Relaxed surfaces of MgNiSi (P4/nmm)

Miller indices refer to the conventional cell with roughly a = 3.8 Å, c = 5.9 Å. A slab's termination, or an adsorbate's site, needn't be the most stable one. Unless it was free, the lattice is the bulk crystal's, which may come from another functional.

A (001) slab (4 Mg, 4 Ni and 4 Si atoms), relaxed in RPBE:
12
Lattice="3.933 0 0 0 3.933 0 0 0 24.3741" pbc="T T F"
Mg 2.95 2.95 7.293
Si 0.983 0.983 7.859
Ni 2.95 0.983 9.171
Ni 0.983 2.95 9.171
Si 2.95 2.95 10.447
Mg 0.983 0.983 11.149
Mg 2.95 2.95 13.225
Si 0.983 0.983 13.927
Ni 2.95 0.983 15.203
Ni 0.983 2.95 15.203
Si 2.95 2.95 16.515
Mg 0.983 0.983 17.081

A (001) slab with H added as an adsorbate (1 H, 8 Mg, 8 Ni and 8 Si atoms), relaxed in RPBE with the first 14 atoms held:
25
Lattice="3.933 3.933 0 -3.933 3.933 0 0 0 24.3741" pbc="T T F"
Mg -0.983 2.95 6.043
Mg 2.95 2.95 6.043
Si 0.983 0.983 6.609
Si 0.983 4.916 6.609
Ni -0.983 0.983 7.921
Ni -2.95 2.95 7.921
Ni 0.983 2.95 7.921
Ni -0.983 4.916 7.921
Si -0.983 2.95 9.197
Si 2.95 2.95 9.197
Mg 0.983 0.983 9.899
Mg 0.983 4.916 9.899
Mg -0.983 2.95 11.975
Mg 2.95 2.95 11.975
Si 0.983 0.983 12.658
Si 0.983 4.916 12.658
Ni 1.001 2.95 13.968
Ni -0.983 4.933 13.969
Ni 2.95 4.899 13.969
Ni 0.966 6.883 13.969
Si -0.983 2.95 15.243
Si 2.95 2.95 15.259
Mg 0.983 0.984 15.779
Mg 0.983 4.916 15.779
H 2.947 2.95 16.821

A (001) slab with H added as an adsorbate (1 H, 8 Mg, 8 Ni and 8 Si atoms), relaxed in RPBE with the first 14 atoms held:
25
Lattice="3.933 3.933 0 -3.933 3.933 0 0 0 24.3741" pbc="T T F"
Mg -0.983 2.95 6.043
Mg 2.95 2.95 6.043
Si 0.983 0.983 6.609
Si 0.983 4.916 6.609
Ni -0.983 0.983 7.921
Ni -2.95 2.95 7.921
Ni 0.983 2.95 7.921
Ni -0.983 4.916 7.921
Si -0.983 2.95 9.197
Si 2.95 2.95 9.197
Mg 0.983 0.983 9.899
Mg 0.983 4.916 9.899
Mg -0.983 2.95 11.975
Mg 2.95 2.95 11.975
Si 0.983 0.983 12.665
Si 0.983 4.916 12.684
Ni -0.968 0.984 13.944
Ni 0.983 2.935 13.943
Ni -2.95 2.965 13.943
Ni -0.999 4.917 13.944
Si -0.983 2.95 15.158
Si 2.95 2.95 15.158
Mg 0.983 4.915 15.799
Mg -2.95 4.915 16.065
H 0.983 1.016 17.814

A (001) slab with CH3 added as an adsorbate (1 C, 3 H, 8 Mg, 8 Ni and 8 Si atoms), relaxed in RPBE with the first 14 atoms held:
28
Lattice="3.933 3.933 0 -3.933 3.933 0 0 0 24.3741" pbc="T T F"
Mg -0.983 2.95 6.043
Mg 2.95 2.95 6.043
Si 0.983 0.983 6.609
Si 0.983 4.916 6.609
Ni -0.983 0.983 7.921
Ni -2.95 2.95 7.921
Ni 0.983 2.95 7.921
Ni -0.983 4.916 7.921
Si -0.983 2.95 9.197
Si 2.95 2.95 9.197
Mg 0.983 0.983 9.899
Mg 0.983 4.916 9.899
Mg -0.983 2.95 11.975
Mg 2.95 2.95 11.975
Si 0.982 0.984 12.662
Si 0.981 4.919 12.662
Ni 1.012 2.953 13.971
Ni -0.987 4.943 13.98
Ni 2.946 4.888 13.972
Ni 0.957 6.885 13.981
Si -0.98 2.947 15.254
Si 2.946 2.953 15.309
Mg 0.978 0.989 15.697
Mg 0.984 4.913 15.698
C 2.896 2.989 17.346
H 2.22 3.757 17.767
H -1.363 5.96 17.782
H -0.043 7.123 17.785

A (001) slab with CH3 added as an adsorbate (1 C, 3 H, 8 Mg, 8 Ni and 8 Si atoms), relaxed in RPBE with the first 14 atoms held:
28
Lattice="3.933 3.933 0 -3.933 3.933 0 0 0 24.3741" pbc="T T F"
Mg -0.983 2.95 6.043
Mg 2.95 2.95 6.043
Si 0.983 0.983 6.609
Si 0.983 4.916 6.609
Ni -0.983 0.983 7.921
Ni -2.95 2.95 7.921
Ni 0.983 2.95 7.921
Ni -0.983 4.916 7.921
Si -0.983 2.95 9.197
Si 2.95 2.95 9.197
Mg 0.983 0.983 9.899
Mg 0.983 4.916 9.899
Mg -0.983 2.95 11.975
Mg 2.95 2.95 11.975
Si 0.983 0.983 12.685
Si 0.983 4.915 12.666
Ni 0.982 2.966 13.942
Ni -0.965 4.916 13.942
Ni 2.932 4.916 13.942
Ni 0.982 6.865 13.941
Si -0.985 2.95 15.164
Si 2.949 2.95 15.163
Mg -2.949 4.916 15.774
Mg 0.985 4.915 16.126
C 0.971 4.876 18.281
H 0.678 3.885 18.66
H 1.966 5.112 18.69
H 0.259 5.613 18.683
